Relaxed crystal structures

CoNi2In3 (Cmmm), relaxed in r2SCAN:
{"group": "Cmmm", "cell": {"a": 5.314, "b": 8.882, "c": 4.431}, "sites": [["Ni", "4e", 0.25, 0.25, 0], ["Co", "2b", 0.5, 0, 0], ["In", "2a", 0, 0, 0], ["In", "4j", 0, 0.3276, 0.5]]}

CoNi5In2 (Amm2), relaxed in r2SCAN:
{"group": "Amm2", "cell": {"a": 4.204, "b": 5.342, "c": 9.122}, "sites": [["Co", "2a", 0, 0, 0.844], ["Ni", "4d", 0, 0.2691, 0.5826], ["In", "2a", 0, 0, 0.3391], ["Ni", "2b", 0.5, 0, 0.1568], ["Ni", "4e", 0.5, 0.2682, 0.4208], ["In", "2b", 0.5, 0, 0.6623]]}

CoNi8In5 (Amm2), relaxed in r2SCAN:
{"group": "Amm2", "cell": {"a": 8.548, "b": 5.295, "c": 9.001}, "sites": [["Co", "2a", 0, 0, 0.844], ["Ni", "4d", 0, 0.2544, 0.5721], ["In", "2a", 0, 0, 0.3211], ["Ni", "4c", 0.2478, 0, 0.1435], ["Ni", "8f", 0.2482, 0.2559, 0.3983], ["In", "4c", 0.2601, 0, 0.6458], ["In", "2b", 0.5, 0, -0.0207], ["In", "2b", 0.5, 0, 0.3148]]}

CoNi8In7 (Cm), relaxed in r2SCAN:
{"group": "Cm", "cell": {"a": 9.013, "b": 5.247, "c": 11.155, "beta": 105.28}, "sites": [["Co", "2a", 0.1271, 0, 0.9026], ["Ni", "4b", 0.3833, 0.2508, 0.8943], ["In", "2a", 0.6292, 0, 0.8821], ["Ni", "2a", 0.8701, 0, 0.0876], ["Ni", "4b", 0.6166, 0.2534, 0.0893], ["In", "2a", 0.3742, 0, 0.1044], ["In", "2a", 0.1003, 0, 0.29], ["In", "2a", 0.7662, 0, 0.2889], ["In", "2a", 0.4993, 0, 0.4919], ["Ni", "2a", -0.0005, 0, 0.4917], ["Ni", "4b", 0.7491, 0.2502, 0.4912], ["In", "2a", 0.2334, 0, 0.694], ["In", "2a", 0.8971, 0, 0.6925]]}

Ni3In (Pm-3m), relaxed in PBEsol:
{"group": "Pm-3m", "cell": {"a": 3.683}, "sites": [["Ni", "3c", 0, 0.5, 0.5], ["In", "1a", 0, 0, 0]]}

CoNi14In7 (C2/m), relaxed in PBEsol:
{"group": "C2/m", "cell": {"a": 9.043, "b": 5.232, "c": 12.678, "beta": 90.22}, "sites": [["Co", "2a", 0, 0, 0], ["In", "2b", 0, 0.5, 0], ["Ni", "4e", 0.25, 0.25, 0], ["In", "4i", 0.8307, 0, 0.1675], ["Ni", "4i", 0.3238, 0, 0.1658], ["Ni", "8j", 0.5859, 0.265, 0.1647], ["In", "4i", 0.5002, 0, 0.3367], ["Ni", "4i", 0.0042, 0, 0.3315], ["Ni", "8j", 0.7474, 0.2582, 0.3318], ["In", "4i", 0.1666, 0, 0.5024]]}

CoNi11In6 (Cm), relaxed in PBEsol:
{"group": "Cm", "cell": {"a": 9.057, "b": 5.225, "c": 10.975, "beta": 105.99}, "sites": [["Co", "2a", 0.8112, 0, 0.9015], ["Ni", "4b", 0.5429, 0.2606, 0.9002], ["In", "2a", 0.2976, 0, 0.9061], ["Ni", "2a", 0.06, 0, 0.7046], ["Ni", "4b", 0.3168, 0.2564, 0.7053], ["In", "2a", 0.5611, 0, 0.6945], ["Ni", "2a", 0.1872, 0, 0.1029], ["Ni", "4b", 0.4503, 0.2645, 0.102], ["In", "2a", 0.6944, 0, 0.0982], ["Ni", "2a", 0.9332, 0, 0.2987], ["Ni", "4b", 0.6763, 0.2565, 0.299], ["In", "2a", 0.4314, 0, 0.3078], ["In", "2a", 0.1638, 0, 0.5045], ["In", "2a", 0.829, 0, 0.4989]]}

CoNi14In7 (Amm2), relaxed in PBEsol:
{"group": "Amm2", "cell": {"a": 12.642, "b": 5.231, "c": 9.064}, "sites": [["Co", "2a", 0, 0, 0.846], ["Ni", "4d", 0, 0.2632, 0.5758], ["In", "2a", 0, 0, 0.3295], ["Ni", "4c", 0.1667, 0, 0.1544], ["Ni", "8f", 0.1661, 0.2633, 0.4168], ["In", "4c", 0.1638, 0, 0.6628], ["Ni", "4c", 0.3306, 0, 0.8336], ["Ni", "8f", 0.3308, 0.2562, 0.5781], ["In", "4c", 0.3381, 0, 0.3301], ["In", "2b", 0.5, 0, -0.0042], ["In", "2b", 0.5, 0, 0.6629]]}

CoNi14In7 (Amm2), relaxed in r2SCAN:
{"group": "Amm2", "cell": {"a": 12.72, "b": 5.278, "c": 9.093}, "sites": [["Co", "2a", 0, 0, 0.846], ["Ni", "4d", 0, 0.2658, 0.5807], ["In", "2a", 0, 0, 0.3364], ["Ni", "4c", 0.1652, 0, 0.1579], ["Ni", "8f", 0.1657, 0.2653, 0.4225], ["In", "4c", 0.1655, 0, 0.6663], ["Ni", "4c", 0.3306, 0, 0.84], ["Ni", "8f", 0.3314, 0.2572, 0.5842], ["In", "4c", 0.3352, 0, 0.3363], ["In", "2b", 0.5, 0, 0.0023], ["In", "2b", 0.5, 0, 0.6686]]}

CoNi14In7 (C2/m), relaxed in r2SCAN:
{"group": "C2/m", "cell": {"a": 8.925, "b": 5.136, "c": 27.481, "beta": 90.05}, "sites": [["Co", "4e", 0.25, 0.25, 0], ["Ni", "2a", 0, 0, 0], ["Ni", "2b", 0, 0.5, 0], ["Ni", "4i", 0.16, 0, 0.0707], ["Ni", "4i", 0.6637, 0, 0.0715], ["Ni", "8j", 0.4157, 0.2547, 0.0705], ["In", "4i", 0.3312, 0, 0.1527], ["Ni", "4i", 0.83, 0, 0.1437], ["Ni", "8j", 0.5816, 0.2485, 0.1442], ["In", "4i", -0.0021, 0, 0.2237], ["In", "4i", 0.6655, 0, 0.2239], ["In", "4i", 0.3323, 0, 0.3036], ["Ni", "4i", 0.8318, 0, 0.3034], ["Ni", "8j", 0.5824, 0.2496, 0.3034], ["In", "4i", -0.0011, 0, 0.3827], ["In", "4i", 0.6662, 0, 0.3836], ["In", "4i", 0.3329, 0, 0.4568], ["Ni", "4i", 0.8359, 0, 0.4621], ["Ni", "8j", 0.5815, 0.2544, 0.4621]]}

CoNi14In7 (Cm), relaxed in r2SCAN:
{"group": "Cm", "cell": {"a": 9.075, "b": 5.271, "c": 12.742, "beta": 90.11}, "sites": [["Co", "2a", 0.154, 0, 0.1652], ["Ni", "4b", 0.4198, 0.2594, 0.1629], ["In", "2a", 0.6677, 0, 0.1603], ["Ni", "2a", 0.8512, 0, -0.0027], ["Ni", "4b", 0.5863, 0.2674, -0.0027], ["In", "2a", 0.3423, 0, -0.0062], ["Ni", "2a", 0.1627, 0, 0.8301], ["Ni", "4b", 0.4263, 0.2661, 0.83], ["In", "2a", 0.6712, 0, 0.8334], ["Ni", "2a", 0.8405, 0, 0.3277], ["Ni", "4b", 0.5845, 0.2556, 0.328], ["In", "2a", 0.3375, 0, 0.3365], ["Ni", "2a", 0.8411, 0, 0.6657], ["Ni", "4b", 0.5866, 0.2557, 0.666], ["In", "2a", 0.3387, 0, 0.6611], ["In", "2a", 0.0044, 0, 0.4975], ["In", "2a", 0.6705, 0, 0.4972]]}
